Relaxed structures from a DFT study of a Si vacancy near the interface of SiO2 on Si0.75Ge0.25(001) strained to Si

They can include metastable forms and reference structures, such as a clean host or a free molecule. Learned potentials proposed many of the starting structures, and made any amorphous part.

A periodic cell (Ge20H6O69Si112, charge +1, net moment 1 μB), relaxed in r2SCAN:
207
Lattice="10.8886 0 0 0 10.8886 0 0.5327 0.1803 30.2467" pbc="T T T"
O 2.854 8.199 0.132
O 8.348 2.714 0.256
Si 4.377 4.166 0.64
Si 8.806 9.169 0.605
Si 3.984 9.33 0.602
Si 1.276 1.185 0.673
Si 7.233 1.602 0.726
Si 7.375 7.275 0.707
Si 1.697 7.268 0.831
Si 9.475 3.767 0.852
Si 2.811 5.432 1.932
Si 5.579 8.17 1.94
Si 5.646 2.754 2.048
Si 8.337 5.501 1.967
Si 2.804 10.834 1.952
Si 0.101 2.576 2.143
Si 8.273 10.866 2.101
Si 1.458 9.158 3.001
Si 4.188 1.342 3.29
Si 1.506 4.037 3.335
Si 4.27 6.713 3.295
Si 7.025 4.079 3.379
Si 9.666 6.808 3.36
Si 6.864 9.505 3.399
Si 9.694 1.222 3.484
Si 2.874 8.1 4.604
Ge 0.174 10.558 4.624
Si 2.876 2.691 4.696
Ge 0.123 5.4 4.726
Si 8.289 8.146 4.71
Si 8.353 2.68 4.754
Ge 5.577 5.357 4.752
Ge 5.503 10.876 4.755
Ge 1.505 1.235 6.026
Ge 6.945 1.353 6.143
Si 4.198 4.004 6.144
Ge 1.553 6.777 6.105
Ge 6.955 6.771 6.144
Si 4.148 9.449 6.092
Si 9.64 9.414 6.149
Si 9.673 4.008 6.153
Si 0.14 2.617 7.474
Si 5.566 2.696 7.532
Si 2.877 5.382 7.517
Si 8.323 5.371 7.512
Si 0.132 8.095 7.509
Si 5.536 8.14 7.495
Si 2.847 10.809 7.492
Si 8.318 10.832 7.506
Si 4.188 1.321 8.839
Si 1.52 3.978 8.839
Si 9.645 1.32 8.884
Si 6.957 4.032 8.884
Si 9.669 6.737 8.864
Si 4.204 6.776 8.887
Si 1.485 9.462 8.865
Si 6.926 9.479 8.851
Si 2.892 2.683 10.244
Ge 11.019 5.33 10.235
Si 8.303 8.111 10.195
Ge 5.535 10.854 10.239
Si 8.311 2.696 10.272
Ge 5.58 5.395 10.272
Si 2.856 8.15 10.257
Ge 11.003 10.815 10.272
Ge 1.517 6.737 11.647
Si 9.597 9.432 11.622
Ge 1.538 1.328 11.661
Ge 6.893 1.37 11.678
Si 4.221 4.025 11.67
Si 9.661 4.018 11.686
Ge 6.98 6.792 11.68
Si 4.172 9.519 11.663
Si 11.046 2.679 13.034
Si 10.943 8.062 12.984
Si 5.561 8.197 12.988
Si 8.226 10.782 12.968
Si 5.542 2.745 13.14
Si 2.92 5.393 13.052
Si 8.342 5.394 13.079
Si 2.867 10.864 13.117
Si 9.605 1.254 14.232
Si 1.424 9.395 14.301
Si 1.558 4.028 14.393
Si 4.269 6.852 14.366
Si 6.88 9.496 14.421
Si 4.188 1.388 14.544
Si 6.975 4.106 14.488
Si 9.647 6.772 14.484
Si 10.897 10.722 15.572
Si 8.375 2.623 15.682
Si 2.811 8.132 15.699
Ge 11.098 5.391 15.8
Ge 5.776 5.717 15.841
Si 8.271 8.189 15.797
Si 3.032 2.95 15.929
Ge 5.584 10.895 15.898
O 1.063 0.868 16.286
Si 10.073 3.603 16.958
Si 4.211 4.578 17.08
Si 1.813 6.553 17.126
Si 3.96 9.595 17.093
Si 9.417 9.733 17.084
Si 7.302 1.148 17.151
Si 0.807 1.994 17.426
O 2.319 2.603 17.423
Ge 6.939 7.167 17.51
O 3.027 5.58 17.644
O 8.372 10.886 17.637
H 3.019 10.526 17.774
O 5.024 3.959 18.346
H 9.629 3.979 18.312
O 1.101 7.191 18.444
O 9.997 8.95 18.403
O 6.816 2.004 18.453
Si 5.349 8.574 18.627
O 11.198 1.226 18.758
Si 6.325 3.399 19.118
O 7.55 4.472 19.164
O 9.589 6.415 19.215
Si 10.633 7.668 19.177
Si 8.009 6.024 19.406
O 5.946 9.872 19.463
O 4.775 7.546 19.78
Si 10.92 1.268 20.346
O 5.846 3.121 20.62
O 9.33 1.215 20.711
O 11.033 8.165 20.663
O 0.671 2.635 20.891
O 4.643 0.813 21.014
O 7.739 6.331 20.994
Si 5.648 10.441 20.961
O 0.702 10.808 20.959
O 3.252 3.002 21.25
Si 4.569 7.702 21.387
Si 4.706 2.365 21.475
O 1.585 5.006 21.622
Si 10.933 9.476 21.607
O 7.041 10.939 21.59
O 3.04 7.307 21.729
Si 1.774 3.386 21.792
O 4.942 9.232 21.789
Si 8.599 0.308 21.851
O 9.358 9.765 21.887
O 5.522 6.716 22.232
Si 7.01 6.13 22.435
Si 2.318 6.113 22.546
O 6.951 4.575 22.895
O 5.189 2.543 23.014
O 0.801 9.207 23.002
O 8.759 1.054 23.274
O 1.502 2.879 23.303
O 3.452 5.283 23.354
O 7.711 6.957 23.645
O 1.323 6.73 23.656
Si 6.163 3.527 23.855
H 1.925 3.318 24.047
Si 0.66 8.107 24.169
O 10.009 7.819 24.478
Si 8.121 1.293 24.73
O 7.182 2.609 24.709
O 5.282 4.377 24.924
Si 3.905 5.212 24.891
Si 8.598 7.26 24.961
O 7.257 10.854 25.138
O 4.103 6.688 25.508
O 1.351 8.654 25.51
O 2.689 4.427 25.63
O 9.345 1.583 25.761
O 8.808 5.892 25.825
O 7.95 8.402 25.925
O 5.442 8.934 25.975
Si 6.909 9.625 26.138
H 2.755 10.684 26.11
O 0.708 2.947 26.526
Si 4.543 7.752 26.643
Si 2.11 9.488 26.659
Si 10.13 2.364 26.931
Si 2.002 3.815 26.952
O 9.289 3.692 27.35
Si 8.973 5.287 27.316
O 3.235 8.473 27.28
O 3.065 2.793 27.611
O 6.956 10.285 27.628
O 5.305 4.208 27.685
O 5.356 6.907 27.778
O 1.039 9.964 27.794
O 5.282 1.496 27.991
O 1.688 5.056 27.967
O 10.345 1.246 28.111
O 7.575 5.486 28.093
O 10.154 6.128 28.092
Si 4.53 2.902 28.265
Si 5.992 5.529 28.345
Si 6.14 0.301 28.684
Si 10.967 10.794 28.783
Si 0.572 5.694 28.961
O 9.806 9.754 29.344
H 7.647 7.283 29.513
O 5.162 10.2 29.515
O 7.217 1.024 29.647
H 2.357 2.21 29.859
O 4.367 3.188 29.858
O 10.973 4.475 29.9
O 1.194 6.913 29.882
O 5.732 5.435 29.959
O 0.832 0.276 30.162

A periodic cell (Ge20H6O69Si112, charge +2), relaxed in r2SCAN:
207
Lattice="10.8886 0 0 0 10.8886 0 0.5327 0.1803 30.2467" pbc="T T T"
O 2.859 8.226 0.114
O 8.364 2.684 0.251
Si 4.404 4.144 0.616
Si 3.986 9.353 0.583
Si 1.292 1.248 0.674
Si 7.269 1.551 0.721
Si 7.298 7.263 0.689
Si 9.456 3.765 0.847
Si 1.724 7.264 0.794
Si 8.976 8.945 0.825
Si 2.829 5.428 1.902
Si 8.27 5.499 1.93
Si 2.833 10.89 1.938
Si 5.674 2.746 2.026
Si 5.556 8.194 1.953
Si 8.301 10.822 2.092
Si 0.085 2.592 2.166
Si 9.648 7.047 3.031
Si 1.52 9.202 2.979
Si 4.189 1.395 3.276
Si 1.477 4.092 3.307
Si 4.253 6.732 3.28
Si 7.018 4.086 3.364
Si 6.827 9.555 3.392
Si 9.673 1.22 3.477
Ge 10.945 5.567 4.569
Si 2.885 8.127 4.612
Si 8.283 8.166 4.641
Ge 0.204 10.578 4.611
Si 2.856 2.744 4.685
Ge 5.574 5.384 4.736
Ge 5.485 0.038 4.759
Si 8.35 2.704 4.75
Ge 1.502 1.271 6.004
Ge 6.938 1.386 6.136
Si 4.19 4.043 6.122
Si 9.682 4.107 6.056
Ge 1.513 6.809 6.053
Ge 6.964 6.807 6.096
Si 9.633 9.433 6.095
Si 4.15 9.485 6.078
Si 0.133 2.688 7.427
Si 5.555 2.73 7.53
Si 2.852 5.418 7.492
Si 8.32 5.403 7.488
Si 11.006 8.125 7.494
Si 5.545 8.166 7.482
Si 2.839 10.836 7.494
Si 8.318 10.851 7.485
Si 4.177 1.354 8.825
Si 9.638 1.369 8.834
Si 1.511 4.013 8.817
Si 9.656 6.767 8.843
Si 1.469 9.491 8.846
Si 6.927 9.506 8.833
Si 6.953 4.067 8.86
Si 4.189 6.812 8.851
Si 2.88 2.711 10.246
Ge 11.012 5.358 10.232
Si 8.296 8.136 10.2
Ge 5.53 10.877 10.238
Si 8.301 2.72 10.264
Ge 5.569 5.427 10.261
Si 2.843 8.174 10.254
Ge 10.99 10.86 10.255
Ge 1.507 6.759 11.64
Si 9.593 9.467 11.608
Ge 1.526 1.352 11.651
Ge 6.883 1.395 11.668
Si 9.652 4.042 11.672
Si 4.215 4.053 11.657
Ge 6.967 6.816 11.671
Si 4.161 9.543 11.65
Si 11.034 2.698 13.042
Si 10.935 8.089 12.988
Si 5.548 8.216 12.999
Si 8.216 10.802 12.976
Si 5.532 2.767 13.148
Si 2.91 5.411 13.059
Si 8.332 5.413 13.083
Si 2.855 10.885 13.121
Si 9.591 1.276 14.236
Si 1.419 9.416 14.304
Si 1.548 4.042 14.394
Si 4.253 6.87 14.371
Si 6.872 9.512 14.425
Si 4.176 1.404 14.544
Si 6.967 4.125 14.491
Si 9.638 6.791 14.481
Si 10.884 10.737 15.584
Si 8.366 2.639 15.7
Si 2.802 8.151 15.714
Ge 11.087 5.403 15.809
Si 8.258 8.197 15.812
Si 3.018 2.962 15.945
Ge 5.766 5.734 15.851
Ge 5.571 10.907 15.908
O 1.046 0.892 16.284
Si 10.064 3.616 16.976
Si 4.201 4.591 17.094
Si 1.8 6.568 17.137
Si 3.958 9.604 17.111
Si 9.409 9.74 17.103
Si 7.289 1.157 17.164
Si 0.795 1.997 17.45
O 2.305 2.612 17.432
Ge 6.936 7.163 17.527
O 3.016 5.594 17.644
O 8.361 10.895 17.638
H 3.012 10.536 17.785
O 5.016 3.969 18.349
H 9.622 4 18.327
O 1.085 7.201 18.447
O 9.986 8.953 18.415
O 6.793 2.005 18.46
Si 5.347 8.568 18.649
O 11.185 1.21 18.765
Si 6.309 3.4 19.134
O 7.541 4.465 19.157
O 9.578 6.417 19.219
Si 10.621 7.672 19.196
Si 8.007 6.008 19.431
O 5.956 9.86 19.472
O 4.773 7.533 19.788
Si 10.915 1.254 20.363
O 5.826 3.122 20.629
O 9.326 1.201 20.724
O 11.028 8.159 20.677
O 0.671 2.627 20.882
O 4.643 0.797 20.999
O 7.741 6.289 21.017
Si 5.651 10.428 20.975
O 0.699 10.794 20.975
O 3.244 2.978 21.271
Si 4.573 7.682 21.403
Si 4.698 2.342 21.487
O 1.582 4.991 21.632
Si 10.929 9.465 21.635
O 7.04 10.932 21.603
O 3.046 7.281 21.739
Si 1.764 3.371 21.805
O 4.946 9.214 21.794
Si 8.598 0.297 21.872
O 9.353 9.751 21.901
O 5.528 6.694 22.24
Si 7.006 6.089 22.461
Si 2.323 6.089 22.562
O 6.932 4.535 22.92
O 5.198 2.489 23.021
O 0.792 9.185 23.027
O 8.767 1.04 23.293
O 1.472 2.857 23.308
O 3.451 5.244 23.363
O 1.342 6.713 23.676
O 7.718 6.907 23.664
Si 6.157 3.474 23.88
H 1.887 3.289 24.061
Si 0.664 8.081 24.196
O 10.018 7.764 24.498
O 7.178 2.56 24.736
Si 8.127 1.249 24.756
O 5.254 4.304 24.943
Si 3.884 5.151 24.906
Si 8.61 7.195 24.981
O 7.276 10.793 25.136
O 4.094 6.622 25.53
O 1.348 8.634 25.536
O 2.652 4.363 25.628
O 9.343 1.526 25.797
O 8.816 5.815 25.832
O 7.958 8.334 25.945
O 5.451 8.886 25.957
Si 6.922 9.565 26.134
H 2.758 10.651 26.161
O 0.726 2.826 26.62
Si 4.557 7.706 26.637
Si 2.12 9.444 26.695
Si 10.129 2.261 26.998
Si 2.016 3.734 26.972
Si 9.003 5.22 27.325
O 3.255 8.423 27.288
O 9.313 3.62 27.396
O 3.124 2.741 27.6
O 6.978 10.225 27.626
O 5.352 4.186 27.678
O 5.402 6.88 27.763
O 1.067 9.89 27.857
O 5.358 1.479 27.965
O 1.723 4.976 27.995
O 7.623 5.451 28.129
O 10.199 6.076 28.064
O 10.294 1.104 28.16
Si 4.588 2.872 28.245
Si 6.034 5.507 28.338
Si 6.18 0.268 28.667
Si 10.992 10.693 28.867
Si 0.604 5.658 28.951
H 7.529 7.386 29.492
O 5.164 10.202 29.497
O 9.978 9.581 29.556
O 7.251 0.967 29.652
O 4.419 3.15 29.843
H 2.338 2.327 29.886
O 10.983 4.479 29.929
O 1.236 6.892 29.853
O 5.745 5.426 29.951
O 0.899 0.303 30.182

A periodic cell (Ge20H6O69Si112, charge -1, net moment 1 μB), relaxed in r2SCAN:
207
Lattice="10.8886 0 0 0 10.8886 0 0.5327 0.1803 30.2467" pbc="T T T"
O 2.728 8.365 0.041
O 8.357 2.684 0.205
H 2.146 2.853 0.393
Si 1.458 7.399 0.513
Si 3.871 9.424 0.592
Si 6.64 6.619 0.698
Si 7.439 1.434 0.796
Si 1.48 1.595 0.762
Si 9.39 3.81 0.849
Si 4.468 4.189 0.76
Si 10.641 8.9 1.452
Si 2.711 5.581 1.799
Si 5.416 8.198 1.921
Si 2.809 0.126 1.99
Si 8.213 5.486 2.009
Si 5.775 2.72 2.079
Si 8.578 10.687 2.075
Si 10.863 2.638 2.185
Si 9.635 7.118 3.056
Si 1.304 9.64 3.205
Si 4.197 1.475 3.322
Si 1.452 4.146 3.252
Si 4.053 6.858 3.296
Si 6.889 9.553 3.264
Si 6.957 4.152 3.479
Si 9.531 1.339 3.554
Ge 10.899 5.571 4.541
Si 8.251 8.217 4.63
Si 2.699 8.265 4.594
Si 2.828 2.847 4.666
Ge 5.445 5.507 4.723
Ge 5.499 10.906 4.682
Si 8.261 2.799 4.842
Ge 0.096 10.902 4.825
Ge 1.495 1.471 6.126
Si 4.124 4.132 6.14
Si 9.638 4.179 6.109
Ge 1.412 6.881 6.055
Ge 6.902 6.891 6.096
Si 4.085 9.549 6.055
Si 9.555 9.523 6.128
Ge 6.866 1.405 6.155
Si 5.481 2.783 7.508
Si 10.968 2.814 7.496
Si 2.776 5.501 7.481
Si 8.253 5.479 7.481
Si 5.472 8.242 7.459
Si 10.921 8.198 7.488
Si 2.814 10.923 7.484
Si 8.244 10.904 7.514
Si 4.132 1.42 8.85
Si 9.589 1.428 8.848
Si 6.903 4.11 8.843
Si 4.135 6.877 8.845
Si 1.431 9.551 8.823
Si 1.461 4.118 8.863
Si 9.585 6.841 8.854
Si 6.855 9.561 8.854
Si 2.823 2.777 10.237
Si 8.249 2.778 10.242
Ge 10.94 5.442 10.236
Ge 5.503 5.462 10.223
Si 2.793 8.24 10.223
Si 8.229 8.197 10.191
Ge 5.473 10.939 10.238
Ge 10.938 10.896 10.231
Ge 1.474 1.395 11.639
Ge 1.466 6.827 11.637
Si 9.546 9.506 11.607
Si 4.109 9.591 11.646
Ge 6.853 1.441 11.671
Si 4.169 4.093 11.659
Si 9.601 4.087 11.667
Ge 6.911 6.848 11.653
Si 10.978 2.738 13.011
Si 2.862 5.453 13.033
Si 10.884 8.135 12.973
Si 5.495 8.253 12.961
Si 8.182 10.842 12.962
Si 5.482 2.801 13.128
Si 8.275 5.446 13.057
Si 2.802 10.922 13.097
Si 9.563 1.305 14.235
Si 4.218 6.904 14.347
Si 1.373 9.45 14.292
Si 1.506 4.069 14.366
Si 6.829 9.536 14.396
Si 4.133 1.43 14.526
Si 6.929 4.145 14.473
Si 9.595 6.815 14.457
Si 10.845 10.757 15.571
Si 8.322 2.662 15.684
Si 2.762 8.177 15.683
Ge 11.039 5.417 15.777
Ge 5.718 5.744 15.815
Si 8.218 8.222 15.776
Si 2.974 2.986 15.905
Ge 5.527 10.922 15.879
O 1.019 0.865 16.331
Si 10.033 3.622 16.958
Si 7.246 1.166 17.13
Si 4.157 4.606 17.053
Si 1.766 6.579 17.082
Si 3.928 9.609 17.101
Si 9.362 9.755 17.072
Si 0.77 2.015 17.441
O 2.274 2.64 17.415
Ge 6.899 7.168 17.482
O 2.978 5.612 17.625
O 8.32 10.911 17.636
H 3.003 10.53 17.822
O 4.958 3.979 18.333
H 9.616 4 18.322
O 6.739 2 18.447
O 1.055 7.218 18.406
O 9.939 8.97 18.405
Si 5.324 8.552 18.613
O 11.205 1.26 18.804
Si 6.261 3.406 19.089
O 7.499 4.463 19.124
Si 10.588 7.674 19.142
O 9.55 6.416 19.181
Si 7.971 6.012 19.369
O 5.958 9.822 19.474
O 4.752 7.522 19.779
Si 10.923 1.232 20.385
O 5.796 3.139 20.604
O 11.018 8.125 20.639
O 9.33 1.164 20.743
O 4.667 0.774 20.996
O 0.67 2.576 20.991
O 7.742 6.259 20.981
Si 5.658 10.391 20.963
O 0.694 10.754 20.98
O 3.255 2.921 21.365
Si 4.58 7.656 21.387
Si 4.733 2.315 21.49
Si 10.927 9.409 21.612
O 7.045 10.885 21.614
O 1.609 4.938 21.721
O 3.066 7.231 21.765
O 4.941 9.189 21.797
Si 8.606 0.238 21.871
Si 1.777 3.317 21.892
O 9.35 9.689 21.885
O 5.544 6.669 22.224
Si 7.029 6.078 22.429
Si 2.374 6.046 22.618
O 6.972 4.535 22.942
O 5.303 2.433 23.005
O 0.786 9.113 23.007
O 8.8 0.947 23.305
O 1.492 2.818 23.402
O 3.517 5.213 23.413
O 7.755 6.94 23.6
O 1.413 6.683 23.741
Si 6.239 3.424 23.881
H 1.911 3.258 24.149
Si 0.703 8.052 24.22
O 10.068 7.689 24.539
O 7.282 2.522 24.727
Si 8.19 1.177 24.777
Si 8.624 7.152 24.949
O 5.304 4.188 24.964
Si 3.941 5.045 24.954
O 7.301 10.753 25.177
O 1.399 8.662 25.526
O 2.701 4.229 25.63
O 4.186 6.486 25.63
O 8.736 5.708 25.709
O 9.425 1.391 25.8
O 8.001 8.284 25.944
O 5.508 8.811 25.912
H 2.977 10.562 26.048
Si 6.959 9.514 26.169
O 0.866 2.571 26.612
Si 4.642 7.651 26.656
Si 2.25 9.445 26.661
Si 10.227 2.115 27.01
Si 2.13 3.514 26.979
Si 9.103 5.119 27.179
O 9.42 3.524 27.267
O 3.329 8.365 27.26
O 3.362 2.658 27.567
O 5.504 4.272 27.696
O 10.381 5.969 27.709
O 6.963 10.136 27.67
O 5.561 6.921 27.803
O 1.26 10.008 27.799
O 5.622 1.551 27.991
O 1.761 4.668 28.033
O 7.811 5.434 28.114
O 10.329 1.006 28.207
Si 4.793 2.907 28.255
Si 6.233 5.556 28.343
Si 6.25 0.242 28.742
Si 0.642 5.561 28.788
Si 0.565 10.917 28.955
O 1.385 6.845 29.4
O 5.093 10.3 29.508
O 1.618 1.096 29.559
H 7.759 7.425 29.732
O 7.345 0.823 29.755
O 4.656 3.297 29.812
O 10.803 4.642 29.882
O 6.058 5.572 30.047
O 10.987 9.925 30.152

A periodic cell (Ge20H6O69Si112, charge +2), relaxed in r2SCAN:
207
Lattice="10.8886 0 0 0 10.8886 0 0.5327 0.1803 30.2467" pbc="T T T"
H 7.857 6.238 0.086
O 0.52 10.59 0.061
O 8.39 2.766 0.247
Si 1.786 7.279 0.394
Si 1.444 1.053 0.649
Si 4.374 4.218 0.597
Si 4.205 9.239 0.571
Si 9.732 3.475 0.719
Si 9.061 9.13 0.744
Si 7.237 1.64 0.766
Si 7.85 7.168 1.242
Si 0.43 8.988 1.321
Si 2.755 5.523 1.795
Si 3.089 0.024 1.952
Si 5.781 3.012 2.049
Si 5.728 8.06 1.965
Si 8.203 10.863 2.102
Si 0.235 2.432 2.179
Si 1.483 4.125 3.246
Si 4.313 1.552 3.301
Si 8.707 6.196 3.262
Si 4.2 6.759 3.252
Si 1.547 9.671 3.279
Si 6.796 9.539 3.439
Si 9.586 1.255 3.494
Si 7.152 4.31 3.539
Ge 10.768 5.414 4.498
Si 2.816 8.149 4.591
Si 2.82 2.78 4.677
Si 8.119 8.056 4.723
Ge 5.443 0.043 4.778
Si 8.286 2.713 4.814
Ge 5.457 5.421 4.804
Ge 0.088 10.782 4.809
Ge 1.353 6.807 5.962
Ge 1.446 1.405 6.116
Si 9.546 9.374 6.108
Si 4.051 9.519 6.104
Ge 6.881 1.371 6.181
Si 4.103 4.052 6.172
Si 9.604 4.078 6.154
Ge 6.771 6.85 6.244
Si 5.488 2.734 7.546
Si 10.954 2.738 7.535
Si 2.719 5.442 7.46
Si 8.216 5.424 7.515
Si 10.934 8.117 7.492
Si 8.24 10.816 7.498
Si 2.761 10.884 7.512
Si 5.392 8.228 7.566
Si 9.565 1.343 8.866
Si 4.12 1.363 8.865
Si 1.441 4.065 8.884
Si 6.876 4.068 8.894
Si 4.053 6.818 8.88
Si 9.581 6.772 8.868
Si 1.401 9.497 8.853
Si 6.844 9.524 8.891
Si 8.224 8.144 10.21
Si 2.819 2.734 10.258
Si 8.228 2.715 10.27
Ge 5.471 5.433 10.254
Ge 10.928 5.39 10.268
Si 2.75 8.19 10.274
Ge 10.921 10.847 10.267
Ge 5.461 10.902 10.272
Si 9.525 9.462 11.634
Ge 1.464 1.355 11.659
Ge 6.823 1.407 11.704
Si 9.583 4.036 11.69
Si 4.148 4.061 11.688
Ge 1.43 6.78 11.679
Ge 6.892 6.814 11.675
Si 4.095 9.545 11.672
Si 10.973 2.7 13.039
Si 10.864 8.097 13.011
Si 5.488 8.22 12.994
Si 8.155 10.81 12.982
Si 2.843 5.426 13.067
Si 8.257 5.41 13.078
Si 2.793 10.89 13.122
Si 5.471 2.777 13.16
Si 9.543 1.27 14.246
Si 1.364 9.415 14.318
Si 1.492 4.041 14.401
Si 4.208 6.871 14.38
Si 6.815 9.511 14.428
Si 6.912 4.124 14.507
Si 9.573 6.782 14.488
Si 4.12 1.403 14.553
Si 10.838 10.737 15.586
Si 8.317 2.64 15.699
Si 2.761 8.156 15.715
Ge 11.028 5.399 15.809
Si 8.21 8.203 15.803
Si 2.968 2.961 15.941
Ge 5.712 5.729 15.855
Ge 5.519 10.906 15.904
O 1.01 0.884 16.285
Si 10.02 3.604 16.981
Si 4.15 4.584 17.095
Si 1.757 6.565 17.119
Si 3.914 9.607 17.126
Si 9.36 9.742 17.099
Si 7.24 1.153 17.153
Si 0.755 1.991 17.445
O 2.262 2.611 17.437
Ge 6.888 7.17 17.51
O 2.964 5.588 17.645
O 8.31 10.894 17.641
H 2.973 10.539 17.806
H 9.583 3.978 18.337
O 4.952 3.963 18.367
O 1.05 7.212 18.431
O 9.932 8.955 18.42
O 6.74 1.998 18.455
Si 5.321 8.573 18.647
O 11.162 1.189 18.765
Si 6.262 3.396 19.121
O 7.491 4.463 19.141
O 9.546 6.402 19.183
Si 10.579 7.663 19.17
Si 7.969 6.008 19.386
O 5.955 9.841 19.5
O 4.746 7.532 19.79
Si 10.913 1.219 20.359
O 5.813 3.114 20.633
O 9.328 1.175 20.747
O 10.987 8.125 20.666
O 0.682 2.583 20.889
O 4.659 0.768 21.05
O 7.729 6.293 20.983
Si 5.665 10.397 21.004
O 0.693 10.756 20.973
O 3.256 2.931 21.341
Si 4.569 7.66 21.401
Si 4.724 2.317 21.514
O 1.6 4.955 21.621
Si 10.921 9.425 21.624
O 7.049 10.907 21.651
Si 1.763 3.334 21.812
O 3.043 7.264 21.761
O 4.966 9.178 21.827
Si 8.611 0.272 21.895
O 9.356 9.724 21.937
O 5.51 6.639 22.223
Si 7.008 6.082 22.422
Si 2.335 6.049 22.554
O 6.992 4.533 22.917
O 5.266 2.471 23.04
O 0.794 9.123 23.013
O 8.812 1.019 23.322
O 1.43 2.858 23.324
O 3.465 5.203 23.36
O 7.699 6.941 23.617
O 1.349 6.648 23.684
Si 6.224 3.471 23.877
H 1.883 3.289 24.053
Si 0.666 8.02 24.175
O 10.027 7.695 24.509
Si 8.15 1.224 24.769
O 7.255 2.574 24.758
O 5.316 4.307 24.937
Si 3.937 5.136 24.887
Si 8.586 7.178 24.939
O 7.263 10.788 25.116
O 4.136 6.617 25.5
O 1.35 8.58 25.522
O 2.723 4.348 25.648
O 8.72 5.762 25.761
O 9.335 1.398 25.893
O 7.973 8.326 25.927
O 5.475 8.908 25.97
Si 6.953 9.568 26.131
H 2.76 10.615 26.118
O 0.8 2.669 26.407
Si 4.602 7.695 26.608
Si 2.148 9.395 26.647
Si 2.06 3.565 26.88
Si 10.222 2.22 26.95
Si 9.003 5.179 27.236
O 9.439 3.601 27.344
O 3.286 8.395 27.259
O 3.183 2.62 27.547
O 7.058 10.255 27.615
O 5.354 4.18 27.68
O 5.476 6.874 27.714
O 1.099 9.846 27.834
O 10.237 6.055 27.877
O 5.418 1.489 27.997
O 1.595 4.625 28.014
O 7.668 5.391 28.125
O 10.547 1.214 28.254
Si 4.609 2.86 28.258
Si 6.07 5.498 28.317
Si 6.29 0.304 28.672
Si 0.608 5.623 28.78
Si 11.027 10.652 28.82
O 1.481 6.848 29.362
O 9.793 9.771 29.388
O 5.326 10.233 29.547
O 7.334 1.075 29.638
H 2.215 1.958 29.638
O 4.372 3.182 29.85
O 5.745 5.464 29.914
O 10.849 4.804 30.054
O 3.655 8.326 30.225
